Relaxed crystal structures

FeP2TeO8 (P-1), relaxed in r2SCAN+U:
{"group": "P-1", "cell": {"a": 4.919, "b": 7.071, "c": 9.824, "alpha": 88.55, "beta": 82.3, "gamma": 88.82}, "sites": [["Fe", "2i", 0.0709, 0.1864, 0.2717], ["P", "2i", 0.1077, 0.7498, 0.3957], ["P", "2i", 0.3628, 0.7204, 0.9121], ["Te", "2i", 0.4121, 0.2822, 0.8037], ["O", "2i", 0.1101, 0.7498, 0.5479], ["O", "2i", 0.1812, 0.2902, 0.6373], ["O", "2i", 0.2153, 0.8826, 0.8491], ["O", "2i", 0.262, 0.5364, 0.8451], ["O", "2i", 0.2767, 0.6975, 0.0699], ["O", "2i", 0.2417, 0.9245, 0.3178], ["O", "2i", 0.3175, 0.5904, 0.3292], ["O", "2i", 0.3275, 0.2671, 0.1104]]}

Zn2FeScO5 (P63/mmc), relaxed in r2SCAN+U:
{"group": "P6_3/mmc", "cell": {"a": 3.273, "c": 22.473}, "sites": [["Sc", "2a", 0, 0, 0], ["Fe", "2b", 0, 0, 0.25], ["Zn", "4f", "1/3", "2/3", 0.132], ["O", "4f", "1/3", "2/3", 0.045], ["O", "4e", 0, 0, 0.1596], ["O", "2c", "1/3", "2/3", 0.25]]}

FeAlRh2O6 (P-6m2), relaxed in r2SCAN+U:
{"group": "P-6m2", "cell": {"a": 3.168, "c": 11.908}, "sites": [["Fe", "1c", "1/3", "2/3", 0], ["Al", "1f", "2/3", "1/3", 0.5], ["Rh", "2g", 0, 0, 0.2559], ["O", "1a", 0, 0, 0], ["O", "1b", 0, 0, 0.5], ["O", "2h", "1/3", "2/3", 0.1743], ["O", "2i", "2/3", "1/3", 0.3388]]}

SrLaFe3O7 (Cmm2), relaxed in r2SCAN+U:
{"group": "Cmm2", "cell": {"a": 11.475, "b": 11.477, "c": 5.369}, "sites": [["Sr", "4e", 0, 0.1614, 0.51], ["La", "4d", 0.3375, 0, 0.4939], ["Fe", "4c", 0.25, 0.25, 0.0004], ["Fe", "4e", 0, 0.3556, 0.9681], ["Fe", "4d", 0.1453, 0, 0.0371], ["O", "2a", 0, 0, 0.1833], ["O", "2b", 0, 0.5, 0.8059], ["O", "4e", 0, 0.3701, 0.3111], ["O", "4d", 0.1485, 0, 0.696], ["O", "8f", 0.1258, 0.2907, 0.7968], ["O", "8f", 0.2184, 0.1233, 0.2122]]}

FeAlRh2O6 (R3), relaxed in r2SCAN+U:
{"group": "R3", "cell": {"a": 5.066, "c": 13.516}, "sites": [["Fe", "3a", 0, 0, 0.145], ["Rh", "3a", 0, 0, 0.3461], ["Rh", "3a", 0, 0, 0.6564], ["Al", "3a", 0, 0, 0.8563], ["O", "9b", 0.3222, 0.0198, 0.2501], ["O", "9b", 0.7095, 1.0087, 0.7569]]}

FeAlRh2O6 (R3), relaxed in r2SCAN+U:
{"group": "R3", "cell": {"a": 5.024, "c": 13.702}, "sites": [["Fe", "3a", 0, 0, 0.145], ["Rh", "3a", 0, 0, 0.3436], ["Al", "3a", 0, 0, 0.6486], ["Rh", "3a", 0, 0, 0.846], ["O", "9b", 0.3017, -0.0245, 0.2506], ["O", "9b", 0.6973, -0.0131, 0.7443]]}

FeAlRh2O6 (Cm), relaxed in r2SCAN+U:
{"group": "Cm", "cell": {"a": 12.347, "b": 3.096, "c": 5.85, "beta": 102.57}, "sites": [["Fe", "2a", 0.0905, 0, 0.7946], ["Al", "2a", 0.9138, 0, 0.1888], ["Rh", "2a", 0.343, 0, 0.6638], ["Rh", "2a", 0.6607, 0, 0.3187], ["O", "2a", 0.1659, 0, 0.1054], ["O", "2a", 0.842, 0, 0.8895], ["O", "2a", 0.1751, 0, 0.5556], ["O", "2a", 0.8313, 0, 0.4151], ["O", "2a", 0.4866, 0, 0.2377], ["O", "2a", 0.5082, 0, 0.7415]]}

AlRhO3 (C2/m), relaxed in r2SCAN+U:
{"group": "C2/m", "cell": {"a": 12.207, "b": 3.067, "c": 5.766, "beta": 102.09}, "sites": [["Al", "4i", 0.0877, 0, 0.3012], ["Rh", "4i", 0.3428, 0, 0.174], ["O", "4i", 0.1584, 0, 0.6004], ["O", "4i", 0.1715, 0, 0.0767], ["O", "4i", 0.4847, 0, 0.7483]]}
